Relaxed surfaces of ScZr3N4 (Pm-3m)

Miller indices refer to the conventional cell with roughly a = 4.6 Å. A slab's termination, or an adsorbate's site, needn't be the most stable one. Unless it was free, the lattice is the bulk crystal's, which may come from another functional.

A (100) slab with H added as an adsorbate (1 H, 16 N, 4 Sc and 12 Zr atoms), relaxed in RPBE with the first 16 atoms held:
33
Lattice="4.5984 4.5984 0 -4.5984 4.5984 0 0 0 21.8976" pbc="T T F"
N 0 0 6.218
N -2.299 2.299 6.199
N 2.299 2.299 6.199
N 0 4.598 6.218
Zr 0 2.299 6.372
Zr -2.299 4.598 6.372
Zr 2.299 4.598 6.372
Zr 0 6.898 6.372
Sc 0 0 8.549
Zr -2.299 2.299 8.549
N 0 2.299 8.549
Zr 2.299 2.299 8.549
N -2.299 4.598 8.549
Sc 0 4.598 8.549
N 2.299 4.598 8.549
N 0 6.898 8.549
Zr 0.034 2.299 10.814
Zr -2.299 4.633 10.814
Zr 2.299 4.564 10.814
Zr -0.034 6.898 10.814
N 0 0 10.906
N -2.299 2.299 10.933
N 2.299 2.299 10.905
N 0 4.598 10.906
Zr -2.299 2.299 13.041
Sc 0 0 13.089
N -0.013 2.299 13.108
N -2.299 4.585 13.108
Sc 0 4.598 13.089
N 2.299 4.611 13.108
N 0.013 6.898 13.108
Zr 2.299 2.299 13.296
H 2.299 2.299 15.231

A (100) slab with H added as an adsorbate (1 H, 16 N, 4 Sc and 12 Zr atoms), relaxed in RPBE with the first 16 atoms held:
33
Lattice="4.5984 4.5984 0 -4.5984 4.5984 0 0 0 21.8976" pbc="T T F"
N 0 2.299 6.237
N -2.299 4.598 6.237
N 2.299 4.598 6.237
N 0 6.898 6.237
Sc 0 0 6.325
Sc 0 4.598 6.325
Zr -2.299 2.299 6.362
Zr 2.299 2.299 6.362
N 0 0 8.549
N -2.299 2.299 8.549
Zr 0 2.299 8.549
N 2.299 2.299 8.549
Zr -2.299 4.598 8.549
N 0 4.598 8.549
Zr 2.299 4.598 8.549
Zr 0 6.898 8.549
Sc 0 0.024 10.842
Zr -2.261 2.299 10.804
Zr 2.261 2.299 10.804
Sc 0 4.575 10.842
N 0 2.299 10.884
N -2.299 4.599 10.914
N 2.299 4.598 10.914
N 0 6.898 10.911
Zr 0 6.898 13.021
Zr -2.299 4.599 13.057
Zr 2.299 4.598 13.057
N -2.287 6.898 13.141
N 2.287 6.898 13.142
N 0 4.616 13.158
N 0 9.18 13.158
Zr 0 2.299 13.278
H 0.005 2.299 15.219

A (100) slab with Cl added as an adsorbate (1 Cl, 16 N, 4 Sc and 12 Zr atoms), relaxed in RPBE with the first 16 atoms held:
33
Lattice="4.5984 4.5984 0 -4.5984 4.5984 0 0 0 21.8976" pbc="T T F"
N 0 0 6.218
N -2.299 2.299 6.199
N 2.299 2.299 6.199
N 0 4.598 6.218
Zr 0 2.299 6.372
Zr -2.299 4.598 6.372
Zr 2.299 4.598 6.372
Zr 0 6.898 6.372
Sc 0 0 8.549
Zr -2.299 2.299 8.549
N 0 2.299 8.549
Zr 2.299 2.299 8.549
N -2.299 4.598 8.549
Sc 0 4.598 8.549
N 2.299 4.598 8.549
N 0 6.898 8.549
Zr 0.029 2.299 10.811
Zr -2.299 4.628 10.811
Zr 2.299 4.569 10.811
Zr -0.029 6.898 10.811
N 0 0 10.905
N -2.299 2.299 10.933
N 2.299 2.299 10.944
N 0 4.598 10.905
Zr -2.3 2.299 13.041
Sc 0 0 13.083
N -0.017 2.299 13.089
N -2.299 4.581 13.089
Sc 0 4.599 13.083
N 2.299 4.616 13.088
N 0.018 6.898 13.088
Zr 2.299 2.299 13.293
Cl 2.301 2.301 15.759

A (100) slab with Cl added as an adsorbate (1 Cl, 16 N, 4 Sc and 12 Zr atoms), relaxed in RPBE with the first 16 atoms held:
33
Lattice="4.5984 4.5984 0 -4.5984 4.5984 0 0 0 21.8976" pbc="T T F"
N 0 2.299 6.237
N -2.299 4.598 6.237
N 2.299 4.598 6.237
N 0 6.898 6.237
Sc 0 0 6.325
Sc 0 4.598 6.325
Zr -2.299 2.299 6.362
Zr 2.299 2.299 6.362
N 0 0 8.549
N -2.299 2.299 8.549
Zr 0 2.299 8.549
N 2.299 2.299 8.549
Zr -2.299 4.598 8.549
N 0 4.598 8.549
Zr 2.299 4.598 8.549
Zr 0 6.898 8.549
Sc 0 0.021 10.833
Zr -2.266 2.299 10.8
Zr 2.266 2.299 10.8
Sc 0 4.577 10.833
N 0 2.299 10.932
N -2.299 4.598 10.913
N 2.299 4.598 10.913
N 0 6.898 10.912
Zr -2.299 4.598 13.048
Zr 2.299 4.598 13.048
Zr 0 6.898 13.021
N 0 4.621 13.132
N -2.282 6.898 13.119
N 2.282 6.898 13.119
N 0 9.174 13.132
Zr 0 2.299 13.268
Cl 0 2.299 15.753

A (100) slab with H added as an adsorbate (1 H, 16 N, 4 Sc and 12 Zr atoms), relaxed in r2SCAN with the first 16 atoms held:
33
Lattice="4.5628 4.5628 0 -4.5628 4.5628 0 0 0 21.8442" pbc="T T F"
N 0 0 6.233
N -2.281 2.281 6.205
N 2.281 2.281 6.205
N 0 4.563 6.233
Zr 0 2.281 6.364
Zr -2.281 4.563 6.364
Zr 2.281 4.563 6.364
Zr 0 6.844 6.364
Sc 0 0 8.531
Zr -2.281 2.281 8.531
N 0 2.281 8.531
Zr 2.281 2.281 8.531
N -2.281 4.563 8.531
Sc 0 4.563 8.531
N 2.281 4.563 8.531
N 0 6.844 8.531
Zr 0.032 2.281 10.778
Zr 2.281 4.529 10.778
Zr -2.281 4.596 10.777
Zr -0.032 6.844 10.778
N 0 0 10.873
N -2.281 2.281 10.904
N 2.281 2.281 10.873
N 0 4.563 10.873
Sc 0 0 13.041
Zr -2.281 2.281 13
N -0.012 2.281 13.047
N -2.281 4.55 13.047
Sc 0 4.562 13.041
N 2.281 4.574 13.047
N 0.012 6.844 13.047
Zr -2.281 6.843 13.245
H -2.281 6.843 15.17

A (100) slab with H added as an adsorbate (1 H, 16 N, 4 Sc and 12 Zr atoms), relaxed in r2SCAN with the first 16 atoms held:
33
Lattice="4.5628 4.5628 0 -4.5628 4.5628 0 0 0 21.8442" pbc="T T F"
N 0 2.281 6.245
N -2.281 4.563 6.245
N 2.281 4.563 6.245
N 0 6.844 6.245
Sc 0 0 6.319
Sc 0 4.563 6.319
Zr -2.281 2.281 6.354
Zr 2.281 2.281 6.354
N 0 0 8.531
N -2.281 2.281 8.531
Zr 0 2.281 8.531
N 2.281 2.281 8.531
Zr -2.281 4.563 8.531
N 0 4.563 8.531
Zr 2.281 4.563 8.531
Zr 0 6.844 8.531
Sc 0 0.022 10.808
Zr -2.246 2.281 10.769
Zr 2.246 2.281 10.769
Sc 0 4.541 10.808
N 0 2.279 10.853
N -2.279 4.562 10.88
N 2.279 4.562 10.88
N 0 6.847 10.879
Zr -2.275 4.562 13.012
Zr 2.275 4.562 13.012
Zr 0 6.85 12.979
N 0 4.576 13.091
N -2.27 6.844 13.079
N 2.27 6.844 13.079
N 0 9.11 13.09
Zr 0 2.274 13.222
H 0 2.269 15.155

A (100) slab with Cl added as an adsorbate (1 Cl, 16 N, 4 Sc and 12 Zr atoms), relaxed in r2SCAN with the first 16 atoms held:
33
Lattice="4.5628 4.5628 0 -4.5628 4.5628 0 0 0 21.8442" pbc="T T F"
N 0 0 6.233
N -2.281 2.281 6.205
N 2.281 2.281 6.205
N 0 4.563 6.233
Zr 0 2.281 6.364
Zr -2.281 4.563 6.364
Zr 2.281 4.563 6.364
Zr 0 6.844 6.364
Sc 0 0 8.531
Zr -2.281 2.281 8.531
N 0 2.281 8.531
Zr 2.281 2.281 8.531
N -2.281 4.563 8.531
Sc 0 4.563 8.531
N 2.281 4.563 8.531
N 0 6.844 8.531
Zr 0.028 2.281 10.774
Zr 2.281 4.535 10.774
Zr -2.281 4.591 10.774
Zr -0.028 6.844 10.774
N 0 0 10.873
N -2.281 2.281 10.906
N 2.281 2.281 10.912
N 0 4.563 10.873
Sc 0 0 13.038
Zr -2.282 2.281 13.003
N -0.016 2.281 13.03
N -2.281 4.547 13.03
Sc 0 4.563 13.038
N 2.282 4.579 13.03
N 0.017 6.844 13.03
Zr 2.282 2.282 13.238
Cl 2.281 2.281 15.68

A (100) slab with Cl added as an adsorbate (1 Cl, 16 N, 4 Sc and 12 Zr atoms), relaxed in r2SCAN with the first 16 atoms held:
33
Lattice="4.5628 4.5628 0 -4.5628 4.5628 0 0 0 21.8442" pbc="T T F"
N 0 2.281 6.245
N -2.281 4.563 6.245
N 2.281 4.563 6.245
N 0 6.844 6.245
Sc 0 0 6.319
Sc 0 4.563 6.319
Zr -2.281 2.281 6.354
Zr 2.281 2.281 6.354
N 0 0 8.531
N -2.281 2.281 8.531
Zr 0 2.281 8.531
N 2.281 2.281 8.531
Zr -2.281 4.563 8.531
N 0 4.563 8.531
Zr 2.281 4.563 8.531
Zr 0 6.844 8.531
Sc 0 4.582 10.799
Zr -2.251 6.844 10.764
Zr 2.251 6.844 10.764
Sc 0 9.107 10.799
N 0 2.281 10.881
N -2.281 4.563 10.88
N 2.281 4.563 10.88
N 0 6.845 10.894
Zr 0 2.281 12.979
Zr -2.28 4.563 13.005
Zr 2.28 4.563 13.005
N 0 0.02 13.068
N -2.265 2.282 13.06
N 2.265 2.282 13.06
N 0 4.543 13.068
Zr 0 6.845 13.209
Cl 0 6.849 15.67

A (100) slab (16 N, 4 Sc and 12 Zr atoms), relaxed in HSE06+D4 with the first 16 atoms held:
32
Lattice="4.5628 4.5628 0 -4.5628 4.5628 0 0 0 21.8442" pbc="T T F"
N 0 0 6.233
N -2.281 2.281 6.205
N 2.281 2.281 6.205
N 0 4.563 6.233
Zr 0 2.281 6.364
Zr -2.281 4.563 6.364
Zr 2.281 4.563 6.364
Zr 0 6.844 6.364
Sc 0 0 8.531
Zr -2.281 2.281 8.531
N 0 2.281 8.531
Zr 2.281 2.281 8.531
N -2.281 4.563 8.531
Sc 0 4.563 8.531
N 2.281 4.563 8.531
N 0 6.844 8.531
Zr 0 2.281 10.708
Zr -2.281 4.563 10.708
Zr 2.281 4.563 10.708
Zr 0 6.844 10.708
N 0 0 10.83
N 0 4.563 10.83
N -2.281 2.281 10.89
N 2.281 2.281 10.89
Sc 0 0 12.949
Zr -2.281 2.281 12.936
Zr 2.281 2.281 12.936
Sc 0 4.563 12.949
N 0 2.281 13.032
N -2.281 4.563 13.032
N 2.281 4.563 13.032
N 0 6.844 13.032

A (100) slab with H added as an adsorbate (1 H, 16 N, 4 Sc and 12 Zr atoms), relaxed in HSE06+D4 with the first 16 atoms held:
33
Lattice="4.5628 4.5628 0 -4.5628 4.5628 0 0 0 21.8442" pbc="T T F"
N 0 0 6.233
N -2.281 2.281 6.205
N 2.281 2.281 6.205
N 0 4.563 6.233
Zr 0 2.281 6.364
Zr -2.281 4.563 6.364
Zr 2.281 4.563 6.364
Zr 0 6.844 6.364
Sc 0 0 8.531
Zr -2.281 2.281 8.531
N 0 2.281 8.531
Zr 2.281 2.281 8.531
N -2.281 4.563 8.531
Sc 0 4.563 8.531
N 2.281 4.563 8.531
N 0 6.844 8.531
Zr 0.028 2.281 10.726
Zr 2.281 4.533 10.727
Zr -2.281 4.592 10.726
Zr -0.028 6.844 10.726
N 0 0 10.841
N 0 4.563 10.841
N -2.281 2.281 10.872
N 2.281 2.281 10.85
Zr -2.281 2.281 12.931
Sc 0 0 12.971
N -0.015 2.281 12.99
N -2.281 4.547 12.99
Sc 0 4.562 12.971
N 2.281 4.577 12.99
N 0.015 6.844 12.99
Zr -2.281 6.843 13.154
H -2.281 6.843 15.079

A (100) slab with Cl added as an adsorbate (1 Cl, 16 N, 4 Sc and 12 Zr atoms), relaxed in HSE06+D4 with the first 16 atoms held:
33
Lattice="4.5628 4.5628 0 -4.5628 4.5628 0 0 0 21.8442" pbc="T T F"
N 0 0 6.233
N -2.281 2.281 6.205
N 2.281 2.281 6.205
N 0 4.563 6.233
Zr 0 2.281 6.364
Zr -2.281 4.563 6.364
Zr 2.281 4.563 6.364
Zr 0 6.844 6.364
Sc 0 0 8.531
Zr -2.281 2.281 8.531
N 0 2.281 8.531
Zr 2.281 2.281 8.531
N -2.281 4.563 8.531
Sc 0 4.563 8.531
N 2.281 4.563 8.531
N 0 6.844 8.531
Zr 0.023 2.281 10.727
Zr 2.281 4.539 10.727
Zr -2.281 4.586 10.727
Zr -0.023 6.844 10.727
N 0 0 10.842
N 0 4.563 10.842
N -2.281 2.281 10.872
N 2.281 2.281 10.885
Zr -2.282 2.281 12.935
Sc 0 0 12.969
N -0.019 2.281 12.976
N -2.281 4.543 12.976
Sc 0 4.563 12.969
N 2.282 4.582 12.976
N 0.02 6.844 12.976
Zr 2.282 2.282 13.149
Cl 2.281 2.281 15.587

A (100) slab with OH added as an adsorbate (1 H, 16 N, 1 O, 4 Sc and 12 Zr atoms), relaxed in r2SCAN with the first 16 atoms held:
34
Lattice="4.5628 4.5628 0 -4.5628 4.5628 0 0 0 21.8442" pbc="T T F"
N 0 0 6.233
N -2.281 2.281 6.205
N 2.281 2.281 6.205
N 0 4.563 6.233
Zr 0 2.281 6.364
Zr -2.281 4.563 6.364
Zr 2.281 4.563 6.364
Zr 0 6.844 6.364
Sc 0 0 8.531
Zr -2.281 2.281 8.531
N 0 2.281 8.531
Zr 2.281 2.281 8.531
N -2.281 4.563 8.531
Sc 0 4.563 8.531
N 2.281 4.563 8.531
N 0 6.844 8.531
Zr 0.034 2.281 10.771
Zr 2.282 4.529 10.771
Zr -2.281 4.597 10.771
Zr -0.033 6.844 10.77
N 0 0 10.865
N -2.281 2.281 10.903
N 2.282 2.281 10.917
N 0 4.563 10.865
Sc 0 0 13.013
Zr -2.282 2.282 12.992
N -0.02 2.281 13.041
N -2.281 4.543 13.04
Sc 0 4.563 13.013
N 2.282 4.582 13.04
N 0.019 6.844 13.04
Zr -2.28 6.844 13.316
O -2.278 6.844 15.283
H 2.176 2.251 16.228

A (100) slab with OH added as an adsorbate (1 H, 16 N, 1 O, 4 Sc and 12 Zr atoms), relaxed in r2SCAN with the first 16 atoms held:
34
Lattice="4.5628 4.5628 0 -4.5628 4.5628 0 0 0 21.8442" pbc="T T F"
N 0 2.281 6.245
N -2.281 4.563 6.245
N 2.281 4.563 6.245
N 0 6.844 6.245
Sc 0 0 6.319
Sc 0 4.563 6.319
Zr -2.281 2.281 6.354
Zr 2.281 2.281 6.354
N 0 0 8.531
N -2.281 2.281 8.531
Zr 0 2.281 8.531
N 2.281 2.281 8.531
Zr -2.281 4.563 8.531
N 0 4.563 8.531
Zr 2.281 4.563 8.531
Zr 0 6.844 8.531
Sc 0 0.025 10.795
Zr -2.243 2.281 10.763
Zr 2.245 2.281 10.761
Sc 0 4.538 10.794
N 0 2.281 10.903
N -2.281 4.563 10.868
N 2.281 4.563 10.868
N 0 6.845 10.882
Zr -2.281 4.563 12.984
Zr 2.282 4.563 12.983
Zr 0 6.844 12.968
N 0.001 4.585 13.075
N -2.265 6.844 13.075
N 2.265 6.844 13.076
N 0.001 9.103 13.076
Zr 0.003 2.282 13.296
O 0.004 2.282 15.28
H -0.357 2.257 16.162
